Relaxed structures from a DFT study of interstitial H in amorphous In-Zn oxide (In:Zn = 1:2)

They can include metastable forms and reference structures, such as a clean host or a free molecule. Learned potentials proposed many of the starting structures, and made any amorphous part.

A periodic cell (HIn24O84Zn48, charge -1), relaxed in HSE06:
157
Lattice="12.4766 0 0 0 12.4766 0 0 0 12.4766" pbc="T T T"
O 9.573 9.12 0.072
O 8.738 0.617 0.24
O 2.68 9.784 0.282
O 11.232 11.497 0.278
In 0.78 10.607 0.599
In 6.61 12.456 0.607
O 11.998 6.398 0.723
In 7.344 9.159 0.756
O 11.655 2.293 0.89
O 9.251 6.537 0.894
Zn 9.441 2.344 1.146
Zn 10.517 5.136 1.096
O 5.204 9.246 1.249
O 2.042 3.421 1.303
In 7.429 5.644 1.269
Zn 10.759 7.954 1.341
O 4.522 12.192 1.327
O 4.672 3.052 1.555
In 3.554 4.93 1.634
In 9.647 11.688 1.61
O 5.449 5.896 1.669
O 2.837 6.942 1.7
O 0.048 8.963 1.668
Zn 3.745 10.46 1.811
O 7.776 10.881 1.931
O 8.147 3.742 1.962
Zn 0.873 7.104 2.004
In 0.169 3.58 2.228
Zn 6.332 2.993 2.517
O 0.855 11.756 2.468
O 6.74 1.04 2.58
In 4.99 7.674 2.569
O 9.917 1.068 2.679
O 7.209 8.104 2.706
H 0.901 5.157 2.756
Zn 2.979 2.408 2.887
O 10.846 4.539 2.915
Zn 5.179 0.102 3.254
In 11.856 0.487 3.296
O 10.617 7.864 3.343
O 0.865 2.027 3.408
O 10.665 11.049 3.412
Zn 11.9 9.498 3.47
O 3.134 10.04 3.616
Zn 7.181 9.963 3.601
Zn 8.999 4.09 3.716
O 3.237 4.281 3.693
Zn 8.227 1.057 3.774
Zn 8.738 7.595 3.868
Zn 2.124 11.776 3.918
O 3.511 0.801 3.956
O 0.87 7.099 3.987
O 6.437 4.01 4.144
Zn 1.774 5.363 4.409
O 4.572 6.945 4.385
In 11.319 6.158 4.455
Zn 2.014 8.593 4.464
O 5.885 11.072 4.454
Zn 4.892 4.978 4.56
O 9.126 5.825 4.682
O 8.719 2.616 4.954
O 8.405 9.227 4.954
Zn 9.573 10.791 5.028
Zn 0.642 2.577 5.234
O 0.457 9.708 5.161
Zn 4.388 10.142 5.21
O 12.471 4.461 5.295
O 8.455 12.363 5.348
O 11.705 1.055 5.365
Zn 6.804 2.945 5.683
Zn 9.843 1.345 5.839
O 1.789 12.056 5.924
O 5.772 1.36 6.014
In 3.725 0.928 6.097
O 3.23 8.884 6.144
O 2.35 5.947 6.176
O 2.288 2.525 6.292
Zn 4.263 6.905 6.307
Zn 8.518 5.317 6.442
O 11.419 7.114 6.443
Zn 11.557 9.031 6.462
In 6.626 11.993 6.492
Zn 12.264 12.015 6.452
O 4.769 4.913 6.62
Zn 7.668 8.741 6.661
O 10.742 10.784 6.656
O 4.5 11.441 6.783
Zn 2.978 4.248 6.944
In 1.886 10.25 6.996
Zn 11.804 4.223 7.064
O 5.889 7.919 7.215
O 7.394 3.933 7.289
In 1.041 6.968 7.316
O 8.582 7.082 7.404
O 7.818 10.532 7.521
O 9.999 4.475 7.605
O 9.77 1.104 7.767
Zn 1.485 1.42 7.81
O 0.505 8.899 7.904
Zn 9.476 11.582 7.926
Zn 8.875 2.895 8.06
O 0.08 2.756 8.178
Zn 5.73 4.416 8.246
Zn 4.353 8.647 8.239
O 3.33 1.032 8.309
O 0.296 12.42 8.399
O 12.41 5.654 8.47
In 10.354 6.432 8.465
O 2.866 7.455 8.485
Zn 11.395 1.31 8.829
O 6.394 12.359 8.812
In 7.047 7.125 8.88
In 4.301 11.701 8.944
O 2.749 4.302 8.964
O 2.453 10.492 8.991
Zn 0.842 4.152 9.298
Zn 3.62 2.558 9.445
O 5.274 9.784 9.433
O 5.483 5.969 9.538
O 5.47 3.089 9.646
Zn 1.316 8.795 9.74
In 7.275 10.533 9.671
Zn 6.523 1.465 9.831
O 8.389 2.285 9.875
O 8.558 5.801 9.886
O 8.102 8.624 9.855
In 3.321 6.152 10.024
O 9.361 11.417 9.956
Zn 1.15 11.605 10.031
O 10.878 7.313 10.321
O 11.156 1.417 10.723
O 0.152 10.024 10.844
Zn 9.287 0.783 10.869
In 8.182 4.045 10.872
O 1.582 7.231 10.914
O 4.125 11.722 10.981
In 10.621 10.219 11.121
O 0.405 4.342 11.157
O 3.208 2.167 11.325
Zn 12.361 6.393 11.284
In 9.021 7.348 11.328
O 4.248 7.754 11.313
Zn 11.427 3.171 11.533
In 4.647 9.815 11.544
Zn 5.552 6.316 11.637
O 6.236 1.475 11.754
O 3.682 4.941 11.822
O 6.717 10.644 11.79
In 5.049 3.146 11.939
Zn 2.056 3.616 11.886
O 1.356 12.36 11.869
O 6.623 4.599 12.032
Zn 3.292 0.403 12.22
O 9.773 3.873 12.19
O 7.088 7.355 12.234
Zn 12.183 0.751 12.311
Zn 2.661 7.827 12.471

A periodic cell (HIn24O84Zn48, charge +1), relaxed in r2SCAN:
157
Lattice="12.4766 0 0 0 12.4766 0 0 0 12.4766" pbc="T T T"
O 8.734 0.614 0.24
O 9.534 9.212 0.185
O 2.698 9.787 0.219
O 11.252 11.477 0.19
In 0.793 10.631 0.544
In 6.59 12.469 0.581
O 12.052 6.51 0.663
In 7.32 9.219 0.839
O 11.631 2.2 0.904
Zn 10.588 5.213 1.019
O 9.28 6.59 0.951
Zn 9.424 2.343 1.17
In 7.436 5.697 1.317
O 5.188 9.257 1.263
O 4.493 12.217 1.314
O 1.918 3.809 1.353
Zn 10.768 8.012 1.385
In 9.681 11.619 1.516
O 4.613 3.039 1.562
In 3.654 4.996 1.58
O 2.922 7.007 1.681
O 0.067 9.018 1.678
Zn 3.722 10.483 1.767
Zn 0.929 7.226 1.89
O 8.129 3.752 1.999
O 7.759 10.968 2.013
In 0.109 3.535 2.199
O 5.557 5.795 2.169
O 0.875 11.782 2.422
Zn 6.304 2.979 2.49
O 6.674 1.061 2.557
O 9.86 1.069 2.69
In 4.949 7.746 2.655
O 11.086 4.735 2.815
O 7.169 8.167 2.81
Zn 2.982 2.459 2.954
Zn 5.12 0.108 3.234
In 11.863 0.514 3.235
O 0.942 2.079 3.389
O 10.664 7.905 3.38
O 10.672 11.079 3.385
Zn 11.909 9.548 3.474
Zn 8.174 0.725 3.601
O 3.165 10.007 3.573
O 3.371 4.29 3.666
Zn 7.172 10.01 3.668
Zn 8.587 4.206 3.829
O 0.967 6.961 3.84
O 3.478 0.803 3.947
Zn 8.781 7.665 3.894
Zn 2.124 11.756 3.87
O 6.594 3.883 4.239
Zn 5.115 5.085 4.312
Zn 2.32 5.713 4.308
O 4.3 6.891 4.436
Zn 2.026 8.586 4.428
In 11.38 6.16 4.46
O 5.886 11.151 4.487
O 9.11 5.89 4.682
O 8.461 9.309 4.964
Zn 9.622 10.858 5.027
H 10.443 3.494 5.091
O 0.484 9.618 5.135
Zn 0.605 2.629 5.226
O 9.537 3.112 5.15
Zn 4.397 10.17 5.201
O 8.46 0.015 5.328
O 11.74 1.032 5.308
O 12.123 4.312 5.349
Zn 9.873 1.328 5.806
O 1.794 12.013 5.865
O 5.668 1.385 6.049
Zn 6.249 3.165 5.991
In 3.631 0.871 6.103
O 3.25 8.908 6.115
O 2.295 5.795 6.209
O 2.222 2.491 6.295
Zn 4.241 6.778 6.445
O 11.496 7.108 6.431
Zn 12.304 12.049 6.443
Zn 8.638 5.326 6.488
Zn 11.565 9.025 6.459
In 6.613 12.054 6.539
O 4.845 4.707 6.575
Zn 7.708 8.78 6.643
O 10.784 10.799 6.64
O 4.487 11.424 6.813
Zn 3.001 4.146 6.941
In 1.898 10.246 6.992
O 5.949 7.895 7.144
Zn 11.758 4.257 7.19
O 7.431 3.965 7.317
In 1.077 6.951 7.338
O 8.667 7.149 7.413
O 7.846 10.572 7.503
O 9.76 1.109 7.741
O 9.985 4.553 7.805
Zn 1.449 1.498 7.876
O 0.539 8.887 7.92
Zn 9.527 11.581 7.941
Zn 8.902 2.902 8.075
Zn 4.42 8.748 8.109
O 3.284 1.046 8.342
O 0.059 2.805 8.278
Zn 5.774 4.429 8.332
O 3.105 7.326 8.258
O 0.288 12.448 8.38
O 12.412 5.755 8.616
In 10.378 6.537 8.565
Zn 11.361 1.322 8.827
In 7.1 7.172 8.845
O 6.408 12.405 8.803
O 2.757 4.308 8.97
O 2.461 10.496 9.009
In 4.298 11.737 8.96
Zn 0.857 4.199 9.361
O 5.296 9.814 9.399
Zn 3.581 2.555 9.486
O 5.551 5.98 9.518
O 5.443 3.088 9.676
In 7.298 10.582 9.675
Zn 6.549 1.488 9.847
Zn 1.312 8.884 9.754
O 8.402 2.304 9.894
O 8.079 8.657 9.925
O 9.389 11.405 9.948
O 8.596 5.877 9.979
In 3.368 6.179 9.967
Zn 1.153 11.663 10.002
O 10.869 7.604 10.397
O 11.137 1.445 10.713
O 1.641 7.273 10.812
O 0.196 10.068 10.84
Zn 9.292 0.764 10.875
In 8.206 4.068 10.908
In 10.635 10.075 11.049
O 4.199 11.796 11.004
O 0.36 4.416 11.205
Zn 12.384 6.498 11.222
O 4.296 7.762 11.267
O 3.151 2.237 11.392
In 8.982 7.412 11.421
Zn 11.427 3.173 11.535
Zn 5.639 6.357 11.51
In 4.66 9.838 11.513
O 6.279 1.54 11.769
O 3.733 4.995 11.829
O 6.724 10.658 11.809
O 1.385 12.398 11.829
In 5.047 3.171 11.926
Zn 2.028 3.716 11.913
O 6.616 4.658 12.079
Zn 3.284 0.438 12.232
Zn 12.178 0.729 12.243
O 9.789 3.886 12.252
O 7.043 7.366 12.373
Zn 2.706 7.837 12.412

A periodic cell (HIn24O84Zn48, charge +1), relaxed in HSE06:
157
Lattice="12.4766 0 0 0 12.4766 0 0 0 12.4766" pbc="T T T"
O 9.544 9.178 0.119
O 2.694 9.796 0.228
O 11.232 11.505 0.249
O 8.723 0.645 0.256
In 6.582 0.011 0.594
In 0.794 10.641 0.569
O 12.059 6.495 0.663
In 7.339 9.212 0.817
O 11.639 2.242 0.891
O 9.274 6.578 0.879
Zn 10.58 5.213 1.022
Zn 9.42 2.377 1.176
In 7.444 5.696 1.246
Zn 10.769 7.985 1.341
O 5.194 9.236 1.256
O 4.514 12.21 1.335
O 1.912 3.849 1.372
O 4.604 3.049 1.55
In 3.669 4.998 1.595
In 9.648 11.693 1.553
O 2.929 7.004 1.663
O 0.053 9.024 1.653
Zn 3.736 10.474 1.775
Zn 0.93 7.227 1.88
O 8.121 3.783 1.988
O 7.76 10.954 1.991
O 5.574 5.799 2.06
In 0.116 3.532 2.209
O 0.844 11.809 2.428
Zn 6.292 2.998 2.487
O 6.683 1.07 2.575
In 5.007 7.699 2.624
O 9.87 1.11 2.704
O 11.11 4.741 2.805
O 7.185 8.17 2.779
Zn 2.978 2.485 2.992
Zn 5.127 0.115 3.259
In 11.844 0.506 3.267
O 10.638 7.877 3.337
O 0.926 2.074 3.387
Zn 11.806 9.553 3.418
O 10.605 11.107 3.385
Zn 8.181 0.793 3.644
O 3.127 10.075 3.557
O 3.368 4.323 3.671
Zn 7.177 10.012 3.65
Zn 8.551 4.207 3.837
O 0.959 6.992 3.834
Zn 8.773 7.66 3.902
Zn 2.104 11.793 3.879
O 3.479 0.82 3.97
O 6.589 3.851 4.249
Zn 2.377 5.812 4.295
In 11.381 6.159 4.443
O 4.405 6.877 4.418
Zn 1.885 8.712 4.372
Zn 5.078 5.018 4.502
O 5.878 11.121 4.508
O 9.121 5.879 4.677
H 10.436 3.467 5.041
O 8.431 9.297 4.975
O 9.543 3.078 5.119
O 0.365 9.733 5.054
Zn 9.593 10.855 5.057
Zn 0.606 2.612 5.227
Zn 4.354 10.162 5.173
O 8.453 0.024 5.348
O 11.763 0.986 5.328
O 12.145 4.315 5.323
Zn 9.903 1.31 5.834
O 1.825 11.966 5.91
O 5.667 1.304 6.046
Zn 6.275 3.079 6.004
O 3.135 8.862 5.97
In 3.63 0.854 6.122
O 2.387 5.871 6.206
O 2.223 2.473 6.295
Zn 4.149 7.102 6.38
O 11.523 7.126 6.407
Zn 11.615 9.054 6.448
Zn 12.334 11.943 6.418
O 4.858 4.509 6.536
Zn 8.648 5.296 6.476
In 6.589 12 6.546
Zn 7.704 8.783 6.675
O 10.749 10.791 6.667
O 4.425 11.367 6.839
Zn 2.993 4.162 6.908
In 2.083 10.252 7.089
Zn 11.772 4.23 7.159
O 5.933 7.913 7.22
O 7.438 3.949 7.318
In 1.086 6.967 7.292
O 8.692 7.127 7.387
O 7.832 10.578 7.521
O 9.767 1.117 7.763
O 10.004 4.543 7.788
Zn 1.446 1.454 7.851
O 0.616 8.913 7.872
Zn 9.511 11.599 7.95
Zn 8.905 2.903 8.088
O 0.063 2.777 8.254
Zn 5.745 4.423 8.306
O 3.091 7.363 8.303
O 3.289 1.03 8.351
O 0.297 12.416 8.384
O 12.46 5.722 8.52
In 10.423 6.507 8.509
Zn 4.567 8.506 8.568
Zn 11.387 1.295 8.83
In 7.171 7.088 8.826
O 6.403 12.399 8.814
O 2.755 4.299 8.952
In 4.315 11.744 8.995
O 2.488 10.491 9.106
Zn 0.851 4.174 9.328
Zn 3.577 2.549 9.49
O 5.519 6.014 9.47
O 5.333 9.884 9.501
O 5.431 3.095 9.679
In 7.321 10.579 9.7
Zn 1.266 8.87 9.763
Zn 6.532 1.492 9.857
O 8.387 2.312 9.902
O 8.084 8.639 9.872
O 8.572 5.845 9.959
In 3.316 6.128 9.972
O 9.368 11.432 9.968
Zn 1.139 11.653 10.022
O 10.886 7.45 10.343
O 11.145 1.431 10.719
O 1.637 7.257 10.816
Zn 9.285 0.805 10.889
In 8.199 4.064 10.909
O 0.147 10.065 10.851
O 4.219 11.83 11.034
In 10.616 10.199 11.115
O 0.371 4.391 11.171
Zn 12.388 6.453 11.227
O 4.295 7.815 11.18
O 3.148 2.254 11.401
In 9.006 7.412 11.358
Zn 11.42 3.173 11.527
Zn 5.629 6.39 11.473
In 4.67 9.891 11.576
O 6.272 1.553 11.785
O 3.731 5.015 11.822
O 6.749 10.678 11.832
In 5.041 3.183 11.921
Zn 2.029 3.732 11.94
O 1.371 12.387 11.857
O 6.604 4.665 12.034
Zn 3.274 0.454 12.242
O 9.782 3.888 12.234
Zn 12.175 0.742 12.274
O 7.058 7.384 12.318
Zn 2.744 7.845 12.389

A periodic cell (HIn24O84Zn48, charge +1), relaxed in r2SCAN:
157
Lattice="12.4766 0 0 0 12.4766 0 0 0 12.4766" pbc="T T T"
O 8.71 0.581 0.226
O 9.501 9.192 0.23
O 2.733 9.811 0.213
O 11.236 11.421 0.214
O 11.982 6.541 0.517
In 0.798 10.588 0.54
In 6.586 12.472 0.606
Zn 10.62 5.187 0.796
O 11.753 2.133 0.862
In 7.29 9.198 0.864
O 9.277 6.521 0.959
Zn 9.312 2.3 1.171
O 1.671 4.595 1.156
In 7.417 5.689 1.348
O 5.188 9.229 1.313
Zn 10.772 7.995 1.364
O 4.51 12.217 1.355
In 9.652 11.598 1.541
O 4.478 3.017 1.602
In 3.64 5.033 1.651
O 2.965 7.09 1.718
O 0.105 8.947 1.665
Zn 0.938 7.072 1.791
Zn 3.74 10.471 1.789
In 0.341 3.423 2.03
O 8.087 3.741 2.042
O 7.742 10.926 2.024
O 5.53 5.799 2.147
O 0.922 11.741 2.431
Zn 6.225 2.968 2.49
O 6.723 1.074 2.59
O 9.915 1.064 2.637
O 11.219 4.675 2.634
In 4.929 7.713 2.719
O 7.163 8.104 2.857
Zn 3.181 2.362 3.123
In 11.895 0.483 3.177
H 10.741 4.087 3.241
Zn 5.24 0.021 3.274
O 1.112 2.045 3.306
O 10.677 7.838 3.375
Zn 11.956 9.504 3.447
O 10.722 11.04 3.367
O 3.185 9.971 3.597
O 3.236 4.25 3.687
Zn 7.25 9.98 3.697
Zn 8.246 1.035 3.75
O 0.938 6.91 3.783
Zn 8.385 4.199 3.918
Zn 8.796 7.599 3.882
Zn 2.16 11.723 3.893
O 3.588 0.702 4.027
O 6.394 3.902 4.226
Zn 2.056 8.521 4.391
Zn 2.238 5.679 4.452
In 11.448 6.216 4.538
O 4.129 6.841 4.488
O 5.923 11.069 4.525
Zn 4.898 4.947 4.612
O 9.165 5.791 4.683
O 8.682 2.599 4.984
O 8.527 9.228 4.984
Zn 9.657 10.821 4.996
Zn 0.688 2.657 5.122
O 11.932 4.179 5.068
O 0.509 9.524 5.134
O 11.755 1.083 5.24
Zn 4.404 10.162 5.228
O 8.49 12.354 5.326
Zn 9.895 1.346 5.776
Zn 6.821 2.842 5.808
O 1.775 12.014 5.862
O 5.749 1.341 6.113
In 3.702 0.881 6.159
O 3.274 8.914 6.161
O 2.256 2.485 6.254
O 1.696 5.482 6.268
Zn 12.297 12.09 6.409
Zn 8.604 5.354 6.511
Zn 4.364 6.907 6.475
O 11.451 7.095 6.52
Zn 11.578 9.027 6.483
In 6.666 11.99 6.531
O 4.654 4.911 6.644
O 10.823 10.809 6.634
Zn 7.729 8.776 6.662
O 4.495 11.433 6.832
Zn 11.565 4.001 6.873
Zn 2.891 4.187 7.035
In 1.877 10.248 6.974
O 5.944 7.968 7.18
O 7.4 3.982 7.306
O 8.617 7.12 7.442
In 1.029 6.948 7.469
O 7.869 10.533 7.545
O 9.769 1.124 7.711
O 10 4.532 7.75
Zn 1.437 1.507 7.805
O 0.541 8.913 7.949
Zn 9.537 11.574 7.924
O 12.471 2.824 8.125
Zn 8.866 2.891 8.088
Zn 4.341 8.808 8.144
Zn 5.701 4.354 8.238
O 3.112 7.254 8.178
O 3.258 1.068 8.364
O 0.304 12.472 8.364
In 10.343 6.547 8.582
Zn 11.361 1.31 8.805
O 6.429 12.395 8.83
In 7.041 7.15 8.87
O 2.632 4.309 9.047
O 12.36 6.008 8.975
O 2.481 10.496 8.994
In 4.309 11.768 8.972
Zn 0.664 4.239 9.235
O 5.268 9.843 9.411
O 5.549 5.905 9.516
Zn 3.49 2.563 9.55
O 5.372 3.064 9.655
In 7.293 10.571 9.693
Zn 1.332 8.924 9.79
Zn 6.499 1.484 9.873
O 8.373 2.284 9.889
O 9.393 11.365 9.941
O 8.658 5.843 10.003
In 3.382 6.187 9.951
O 7.976 8.62 9.964
Zn 1.166 11.675 9.99
O 10.766 7.801 10.388
O 11.113 1.376 10.682
O 1.693 7.311 10.83
O 0.209 10.097 10.848
Zn 9.264 0.711 10.855
In 8.186 4.041 10.92
In 10.632 9.998 11.04
O 4.214 11.859 11.018
O 0.291 4.343 11.121
Zn 12.382 6.532 11.061
O 4.326 7.79 11.224
In 8.943 7.415 11.446
O 3.082 2.306 11.48
Zn 11.426 3.083 11.522
Zn 5.609 6.335 11.543
In 4.658 9.877 11.52
O 6.267 1.577 11.811
Zn 2.027 3.907 11.838
O 3.802 5.042 11.835
O 6.708 10.659 11.829
O 1.403 12.374 11.828
In 5.013 3.189 11.938
O 6.618 4.63 12.101
Zn 12.155 0.631 12.19
Zn 3.268 0.458 12.261
O 9.764 3.751 12.267
O 7.025 7.338 12.402
Zn 2.772 7.849 12.429

A periodic cell (HIn24O84Zn48, charge +1), relaxed in HSE06:
157
Lattice="12.4766 0 0 0 12.4766 0 0 0 12.4766" pbc="T T T"
O 8.7 0.584 0.229
O 9.492 9.166 0.206
O 2.719 9.805 0.214
O 11.214 11.406 0.22
O 11.988 6.525 0.537
In 0.791 10.593 0.542
In 6.58 12.465 0.608
O 11.748 2.137 0.838
Zn 10.609 5.183 0.851
O 9.264 6.511 0.946
In 7.275 9.188 0.854
O 1.705 4.521 1.146
Zn 9.321 2.304 1.166
In 7.418 5.669 1.316
O 5.181 9.199 1.319
Zn 10.768 7.984 1.353
O 4.519 12.196 1.357
In 9.642 11.617 1.545
O 4.488 3.021 1.593
In 3.645 5.021 1.639
O 2.957 7.064 1.708
O 0.091 8.961 1.656
Zn 0.931 7.098 1.813
Zn 3.744 10.449 1.784
In 0.349 3.391 2.002
O 8.094 3.751 2.034
O 7.749 10.908 2
O 5.536 5.788 2.1
O 0.892 11.752 2.439
Zn 6.234 2.963 2.484
O 6.726 1.066 2.585
O 9.924 1.06 2.632
O 11.266 4.645 2.656
In 4.951 7.677 2.701
O 7.162 8.102 2.847
Zn 3.171 2.381 3.134
In 11.874 0.467 3.205
Zn 5.234 0.021 3.271
O 1.091 2.047 3.311
H 10.858 4.095 3.34
O 10.677 7.825 3.37
Zn 11.926 9.512 3.434
O 10.69 11.045 3.368
O 3.167 10.013 3.6
Zn 8.248 1.035 3.749
O 3.24 4.27 3.677
Zn 7.241 9.974 3.682
O 0.943 6.947 3.8
Zn 8.398 4.192 3.913
Zn 8.794 7.594 3.885
Zn 2.15 11.753 3.895
O 3.591 0.721 4.036
O 6.401 3.896 4.217
Zn 2.277 5.734 4.438
Zn 2.028 8.58 4.4
O 4.179 6.841 4.476
O 5.923 11.065 4.525
Zn 4.904 4.931 4.62
In 11.461 6.239 4.557
O 9.17 5.788 4.687
O 8.686 2.591 4.978
O 8.51 9.223 4.982
Zn 9.64 10.817 5.012
Zn 0.673 2.668 5.119
O 11.926 4.206 5.096
O 0.477 9.569 5.123
O 11.745 1.074 5.245
Zn 4.387 10.175 5.218
O 8.476 12.352 5.332
Zn 9.88 1.331 5.789
Zn 6.825 2.837 5.798
O 1.776 12.01 5.883
O 5.75 1.335 6.126
O 3.258 8.915 6.147
In 3.709 0.886 6.162
O 2.258 2.483 6.244
O 1.729 5.525 6.254
Zn 12.29 12.074 6.411
Zn 8.613 5.362 6.52
Zn 4.368 6.905 6.473
O 11.46 7.104 6.523
Zn 11.598 9.038 6.492
In 6.653 11.985 6.526
O 4.654 4.909 6.642
O 10.804 10.807 6.648
Zn 7.734 8.781 6.673
O 4.49 11.436 6.831
Zn 11.562 4.029 6.902
Zn 2.882 4.196 7.021
In 1.903 10.256 6.988
O 5.949 7.963 7.193
O 7.402 3.979 7.296
In 1.034 6.95 7.471
O 8.626 7.124 7.462
O 7.85 10.545 7.549
O 9.767 1.133 7.725
Zn 1.442 1.496 7.785
O 9.993 4.543 7.774
O 0.569 8.914 7.933
Zn 9.522 11.578 7.937
O 0.011 2.832 8.119
Zn 8.855 2.898 8.101
Zn 5.709 4.361 8.238
O 3.116 7.26 8.183
Zn 4.357 8.797 8.155
O 0.306 0.001 8.363
O 3.266 1.069 8.355
In 10.344 6.546 8.597
Zn 11.376 1.323 8.799
O 6.421 12.389 8.845
In 7.05 7.152 8.873
O 2.646 4.317 9.042
O 12.359 6.002 8.95
O 2.481 10.501 8.995
In 4.311 11.771 8.97
Zn 0.684 4.245 9.235
O 5.263 9.855 9.412
Zn 3.509 2.566 9.541
O 5.555 5.921 9.509
O 5.38 3.069 9.655
In 7.279 10.568 9.698
Zn 1.319 8.924 9.793
Zn 6.5 1.488 9.882
O 8.368 2.298 9.905
In 3.389 6.193 9.944
O 8.656 5.846 10.01
O 7.961 8.621 9.964
O 9.381 11.348 9.954
Zn 1.159 11.667 9.992
O 10.76 7.787 10.387
O 11.111 1.377 10.675
O 1.696 7.303 10.82
O 0.187 10.095 10.848
Zn 9.268 0.709 10.857
In 8.209 4.052 10.924
O 4.183 11.836 11.005
O 0.298 4.34 11.113
Zn 12.393 6.514 11.078
In 10.621 9.993 11.05
O 4.327 7.8 11.21
In 8.936 7.415 11.44
O 3.1 2.302 11.467
Zn 11.425 3.084 11.515
Zn 5.606 6.329 11.538
In 4.646 9.878 11.51
O 6.232 1.55 11.815
Zn 2.045 3.901 11.818
O 3.819 5.045 11.819
O 6.685 10.649 11.833
O 1.386 12.364 11.839
In 5.019 3.185 11.935
O 6.629 4.611 12.084
Zn 3.265 0.454 12.246
Zn 12.131 0.616 12.189
O 9.774 3.765 12.265
O 7.026 7.332 12.394
Zn 2.787 7.844 12.423

A periodic cell (HIn24O84Zn48, charge +1), relaxed in r2SCAN:
157
Lattice="12.4766 0 0 0 12.4766 0 0 0 12.4766" pbc="T T T"
O 9.511 9.134 0.131
O 8.652 0.589 0.19
O 2.687 9.79 0.225
O 11.202 11.488 0.238
In 0.773 10.617 0.543
In 6.519 0.003 0.567
O 11.971 6.502 0.648
In 7.311 9.177 0.821
Zn 10.558 5.162 0.948
O 9.228 6.509 0.882
O 11.885 2.098 0.976
Zn 9.133 2.318 1.145
O 1.592 4.387 1.267
In 7.371 5.694 1.337
Zn 10.713 7.971 1.336
O 5.168 9.259 1.283
O 4.466 12.222 1.358
O 4.407 3.023 1.619
O 0.022 9.015 1.649
In 9.583 11.679 1.551
In 3.528 5.014 1.665
O 2.892 7.085 1.715
Zn 0.89 7.197 1.839
Zn 3.688 10.484 1.801
O 8.014 3.753 2.029
O 5.436 5.806 1.987
O 7.717 10.892 2.006
In 0.091 3.564 2.325
O 0.941 11.858 2.373
Zn 6.185 2.981 2.525
O 6.689 1.059 2.551
O 9.846 1.143 2.593
In 4.946 7.698 2.642
O 10.882 4.632 2.779
O 7.149 8.071 2.786
In 11.886 0.623 2.96
Zn 3.097 2.348 3.005
Zn 5.207 0.026 3.275
O 10.593 7.869 3.326
O 10.645 11.144 3.333
Zn 11.766 9.549 3.402
O 1.059 2.153 3.481
O 3.083 10.102 3.584
Zn 8.194 1.054 3.732
Zn 9.084 4.068 3.666
Zn 7.195 9.965 3.667
O 3.061 4.295 3.785
O 0.886 7.095 3.819
Zn 8.731 7.57 3.9
Zn 2.108 11.858 3.91
O 3.582 0.764 4.03
O 6.234 3.818 4.224
Zn 2.446 6.13 4.342
In 11.368 6.183 4.447
Zn 1.804 8.81 4.373
O 4.311 6.851 4.454
O 5.856 11.03 4.52
O 9.136 5.784 4.648
Zn 4.85 4.903 4.718
O 8.73 2.622 4.915
Zn 1.477 3.581 4.975
O 8.445 9.217 4.971
Zn 9.592 10.81 4.964
O 12.159 4.29 5.109
O 0.288 9.836 5.078
O 11.612 0.892 5.172
Zn 4.335 10.097 5.195
H 12.171 1.679 5.276
O 8.421 12.345 5.295
Zn 6.86 2.853 5.723
Zn 9.755 1.3 5.839
O 1.802 12.05 5.926
O 3.087 8.815 5.979
O 5.812 1.306 6.136
O 1.98 5.558 6.134
In 3.769 0.909 6.163
O 2.441 2.578 6.33
Zn 12.327 11.782 6.269
Zn 8.554 5.26 6.409
O 11.468 7.135 6.409
Zn 4.352 7.06 6.472
Zn 11.56 9.038 6.474
In 6.63 11.925 6.534
O 10.701 10.77 6.63
O 4.745 5.064 6.709
Zn 7.731 8.749 6.694
O 4.399 11.356 6.84
Zn 11.755 4.126 6.94
In 2.104 10.287 7.101
Zn 3.045 4.279 7.152
O 7.384 3.924 7.3
In 1.059 6.942 7.295
O 5.931 8 7.291
O 8.632 7.048 7.371
Zn 1.428 1.381 7.63
O 9.995 4.453 7.604
O 7.845 10.517 7.556
O 9.756 1.095 7.747
O 0.611 8.91 7.86
Zn 9.508 11.57 7.937
O 0.041 2.705 8.069
Zn 8.885 2.895 8.102
O 3.081 7.245 8.245
Zn 5.732 4.358 8.27
O 0.282 12.354 8.302
O 3.226 0.983 8.371
O 12.391 5.658 8.477
In 10.383 6.411 8.475
Zn 4.466 8.478 8.665
Zn 11.405 1.245 8.786
In 7.124 7.032 8.845
O 6.409 12.369 8.845
In 4.317 11.736 9.017
O 2.64 4.244 9.08
O 2.503 10.437 9.139
Zn 0.695 4.071 9.266
Zn 3.461 2.473 9.545
O 5.495 5.947 9.527
O 5.298 9.862 9.528
O 5.327 3.055 9.653
In 7.311 10.537 9.709
Zn 1.217 8.836 9.759
Zn 6.468 1.48 9.868
O 8.348 2.276 9.884
O 8.591 5.747 9.945
O 8.072 8.585 9.878
O 9.367 11.402 9.95
In 3.277 6.083 9.999
Zn 1.11 11.632 9.954
O 10.855 7.432 10.319
O 11.132 1.41 10.682
Zn 9.267 0.762 10.837
O 1.59 7.232 10.822
O 0.13 10.045 10.833
In 8.136 3.999 10.963
O 0.248 4.362 11.111
In 10.589 10.131 11.103
O 4.272 11.889 11.072
Zn 12.332 6.411 11.201
O 4.244 7.806 11.166
In 8.977 7.347 11.361
O 3.033 2.274 11.479
Zn 5.569 6.367 11.525
Zn 11.417 3.083 11.634
In 4.641 9.898 11.601
O 6.257 1.634 11.818
O 6.734 10.659 11.834
O 1.381 12.33 11.781
In 4.948 3.207 11.941
O 3.687 5.017 11.868
Zn 1.916 3.783 11.954
O 6.554 4.643 12.085
Zn 12.186 0.673 12.181
Zn 3.225 0.447 12.264
O 9.74 3.733 12.301
O 7.018 7.356 12.32
Zn 2.7 7.835 12.395
